Relaxed crystal structures

Li2ZnGeC6 (P-6m2), relaxed in r2SCAN:
{"group": "P-6m2", "cell": {"a": 4.247, "c": 8.437}, "sites": [["C", "6l", 0.3332, 0, 0], ["Li", "2g", 0, 0, 0.3304], ["Zn", "1d", "1/3", "2/3", 0.5], ["Ge", "1f", "2/3", "1/3", 0.5]]}

Li2ZnC6As (P-6m2), relaxed in r2SCAN:
{"group": "P-6m2", "cell": {"a": 4.274, "c": 7.517}, "sites": [["C", "6l", 0.3335, 0.0002, 0], ["Li", "2g", 0, 0, 0.2675], ["Zn", "1d", "1/3", "2/3", 0.5], ["As", "1f", "2/3", "1/3", 0.5]]}

Ba2C20F3 (Pmmm), relaxed in r2SCAN:
{"group": "Pmmm", "cell": {"a": 4.282, "b": 12.308, "c": 6.184}, "sites": [["C", "2i", 0.3339, 0, 0], ["C", "4y", 0.3333, 0.2003, 0], ["C", "4y", 0.3337, 0.4005, 0], ["C", "4y", 0.1671, 0.0999, 0], ["C", "4y", 0.1669, 0.3007, 0], ["C", "2k", 0.1671, 0.5, 0], ["Ba", "2n", 0, 0.1992, 0.5], ["F", "1c", 0, 0, 0.5], ["F", "2p", 0.5, 0.2885, 0.5]]}

Ba4C26F5 (P-6), relaxed in r2SCAN:
{"group": "P-6", "cell": {"a": 8.933, "c": 6.059}, "sites": [["C", "3j", 0.1796, 0.0515, 0], ["C", "3j", 0.41, 0.9744, 0], ["C", "3j", 0.6407, 0.8971, 0], ["C", "3j", 0.7943, 0.5123, 0], ["C", "3j", 0.8206, 0.9487, 0], ["C", "3j", 0.5902, 0.0262, 0], ["C", "3j", 0.3594, 0.1027, 0], ["C", "3j", 0.2057, 0.4877, 0], ["C", "1c", "1/3", "2/3", 0], ["C", "1e", "2/3", "1/3", 0], ["Ba", "1b", 0, 0, 0.5], ["Ba", "3k", 0.5122, 0.4999, 0.5], ["F", "1d", "1/3", "2/3", 0.5], ["F", "1f", "2/3", "1/3", 0.5], ["F", "3k", 0.8319, 0.1466, 0.5]]}

Ca6C32F7 (R3), relaxed in r2SCAN:
{"group": "R3", "cell": {"a": 9.924, "c": 19.053}, "sites": [["C", "9b", 0.0837, 0.1678, -0.0019], ["C", "9b", 0.0838, 0.4181, -0.0004], ["C", "9b", 0.0838, 0.6658, -0.0001], ["C", "9b", 0.3352, 0.1677, -0.0003], ["C", "9b", 0.5839, 0.1674, -0.0005], ["C", "9b", 0.9162, 0.8319, -0.0007], ["C", "9b", 0.9159, 0.5819, 0], ["C", "9b", 0.9159, 0.334, -0.0009], ["C", "9b", 0.6647, 0.832, -0.0014], ["C", "9b", 0.4163, 0.8328, -0.0002], ["C", "3a", 0, 0, 0.3326], ["C", "3a", 0, 0, 0.6661], ["Ca", "9b", 0.6703, 0.5459, 0.208], ["Ca", "9b", 0.024, 0.7859, 0.1194], ["F", "9b", 0.6442, 1.0671, 0.1808], ["F", "9b", 0.8057, 0.7863, 0.1581], ["F", "3a", 0, 0, 0.8414]]}

Sr6C32F7 (R3), relaxed in r2SCAN:
{"group": "R3", "cell": {"a": 9.924, "c": 22.131}, "sites": [["C", "9b", 0.0837, 0.1674, -0.0016], ["C", "9b", 0.0836, 0.4177, -0.0015], ["C", "9b", 0.0837, 0.6658, -0.0015], ["C", "9b", 0.3347, 0.1675, -0.0011], ["C", "9b", 0.5836, 0.1673, -0.0012], ["C", "9b", 0.9163, 0.8325, -0.0007], ["C", "9b", 0.9162, 0.5821, -0.001], ["C", "9b", 0.9161, 0.3339, -0.0016], ["C", "9b", 0.6653, 0.8326, -0.0022], ["C", "9b", 0.4164, 0.8328, -0.0016], ["C", "3a", 0, 0, 0.331], ["C", "3a", 0, 0, 0.6657], ["Sr", "9b", 0.6722, 0.563, 0.2177], ["Sr", "9b", 0.0192, 0.7678, 0.1103], ["F", "9b", 0.6471, 0.0605, 0.1879], ["F", "9b", 0.7959, 0.7817, 0.1485], ["F", "3a", 0, 0, 0.8572]]}

Ba3LaBC25F5 (P3), relaxed in r2SCAN:
{"group": "P3", "cell": {"a": 8.966, "c": 5.891}, "sites": [["C", "3d", 0.1792, 0.0505, 0.01], ["C", "3d", 0.4099, 0.9759, 0.0024], ["C", "3d", 0.6439, 0.8992, 0], ["C", "3d", 0.7946, 0.5118, 0.0123], ["C", "3d", 0.8215, 0.9506, 0.0087], ["C", "3d", 0.5888, 0.0254, 0.006], ["C", "3d", 0.3597, 0.1039, 0.0106], ["C", "3d", 0.2014, 0.4808, -0.0131], ["B", "1b", "1/3", "2/3", -0.0428], ["C", "1c", "2/3", "1/3", 0.0132], ["La", "1b", "1/3", "2/3", 0.4068], ["Ba", "3d", 0.8211, 0.1427, 0.5127], ["F", "1c", "2/3", "1/3", 0.5132], ["F", "1a", 0, 0, 0.5126], ["F", "3d", 0.2101, 0.832, 0.4934]]}

Ba3LaBC25F5 (P1), relaxed in r2SCAN:
{"group": "P1", "cell": {"a": 8.977, "b": 8.977, "c": 5.937, "alpha": 94.51, "beta": 95.44, "gamma": 119.96}, "sites": [["C", "1a", 0.1795, 0.0513, 0], ["C", "1a", 0.9487, 0.123, -0.0052], ["C", "1a", 0.8695, 0.8177, -0.0036], ["C", "1a", 0.4083, 0.9736, 0.008], ["C", "1a", 0.029, 0.4431, -0.0074], ["C", "1a", 0.5618, 0.5893, -0.0053], ["C", "1a", 0.6414, 0.8986, 0.0007], ["C", "1a", 0.1006, 0.7448, -0.006], ["C", "1a", 0.2548, 0.3598, 0.0047], ["C", "1a", 0.7919, 0.5103, -0.0062], ["C", "1a", 0.4855, 0.2836, 0.0072], ["C", "1a", 0.7094, 0.203, -0.0056], ["C", "1a", 0.819, 0.9465, -0.0029], ["C", "1a", 0.0495, 0.8716, -0.0038], ["C", "1a", 0.1289, 0.1788, 0.0016], ["C", "1a", 0.5861, 0.0245, 0.0023], ["C", "1a", 0.9733, 0.566, -0.0075], ["C", "1a", 0.4343, 0.4109, 0.0045], ["C", "1a", 0.3586, 0.1024, 0.0064], ["B", "1a", 0.8953, 0.2562, -0.0115], ["C", "1a", 0.7406, 0.6393, -0.0073], ["C", "1a", 0.2059, 0.4897, -0.0013], ["C", "1a", 0.5122, 0.7187, -0.0012], ["C", "1a", 0.2796, 0.7946, 0.0016], ["C", "1a", 0.3348, 0.6687, 0.0012], ["C", "1a", 0.6629, 0.3331, -0.0012], ["La", "1a", 0.8249, 0.1375, 0.4422], ["Ba", "1a", 0.8421, 0.6751, 0.5046], ["Ba", "1a", 0.3134, 0.1694, 0.5093], ["Ba", "1a", 0.3205, 0.6666, 0.5004], ["F", "1a", 0.6833, 0.3007, 0.4936], ["F", "1a", 0.9868, 0.0001, 0.4931], ["F", "1a", 0.177, 0.8393, 0.5027], ["F", "1a", 0.1279, 0.3428, 0.4964], ["F", "1a", 0.6447, 0.8413, 0.4961]]}

Ba3LaBC25F5 (R3), relaxed in r2SCAN:
{"group": "R3", "cell": {"a": 8.977, "c": 17.649}, "sites": [["C", "9b", 0.1795, 0.0507, -0.0006], ["C", "9b", 0.4098, 0.9763, -0.0043], ["C", "9b", 0.6432, 0.8985, -0.0005], ["C", "9b", 0.7948, 0.5119, -0.0024], ["C", "9b", 0.8216, 0.9502, 0], ["C", "9b", 0.5885, 0.0251, -0.0038], ["C", "9b", 0.3602, 0.1052, -0.0018], ["C", "9b", 0.2005, 0.4802, -0.0029], ["B", "3a", 0, 0, 0.3301], ["C", "3a", 0, 0, 0.664], ["La", "3a", 0, 0, 0.1439], ["Ba", "9b", 0.4985, 0.4896, 0.1651], ["F", "3a", 0, 0, 0.5007], ["F", "3a", 0, 0, 0.8357], ["F", "9b", 0.8579, 0.1491, 0.164]]}

Ba3LaBC25F5 (P1), relaxed in r2SCAN:
{"group": "P1", "cell": {"a": 8.974, "b": 8.972, "c": 6.163, "alpha": 78.8, "beta": 85.25, "gamma": 119.99}, "sites": [["C", "1a", 0.1795, 0.0513, 0], ["C", "1a", 0.9511, 0.1298, -0.005], ["C", "1a", 0.8719, 0.8216, 0.0002], ["C", "1a", 0.4098, 0.9768, -0.0006], ["C", "1a", 0.0246, 0.4353, -0.0097], ["C", "1a", 0.567, 0.5914, -0.0048], ["C", "1a", 0.6466, 0.9025, -0.0119], ["C", "1a", 0.0994, 0.7426, 0.0083], ["C", "1a", 0.2559, 0.3582, -0.0076], ["C", "1a", 0.7943, 0.5116, 0.0043], ["C", "1a", 0.4873, 0.2832, 0.0009], ["C", "1a", 0.7157, 0.2037, 0.0079], ["C", "1a", 0.8235, 0.9519, -0.007], ["C", "1a", 0.0489, 0.8714, 0.0016], ["C", "1a", 0.129, 0.1794, -0.0059], ["C", "1a", 0.5893, 0.0267, -0.007], ["C", "1a", 0.9741, 0.5636, -0.0002], ["C", "1a", 0.4366, 0.4128, -0.0061], ["C", "1a", 0.3584, 0.1044, 0.0034], ["C", "1a", 0.8953, 0.2552, -0.0022], ["C", "1a", 0.7439, 0.6391, 0.003], ["C", "1a", 0.2014, 0.4819, -0.0111], ["C", "1a", 0.5209, 0.7227, -0.0121], ["C", "1a", 0.278, 0.7979, 0.0067], ["B", "1a", 0.3341, 0.6684, -0.0094], ["C", "1a", 0.6651, 0.3317, 0.0081], ["La", "1a", 0.4441, 0.7801, 0.4169], ["Ba", "1a", 0.936, 0.251, 0.4968], ["Ba", "1a", 0.9497, 0.7744, 0.5144], ["Ba", "1a", 0.4315, 0.2704, 0.5012], ["F", "1a", 0.774, 0.4324, 0.508], ["F", "1a", 0.1069, 0.0994, 0.502], ["F", "1a", 0.3017, 0.9213, 0.501], ["F", "1a", 0.2876, 0.4744, 0.4921], ["F", "1a", 0.7241, 0.9007, 0.4893]]}
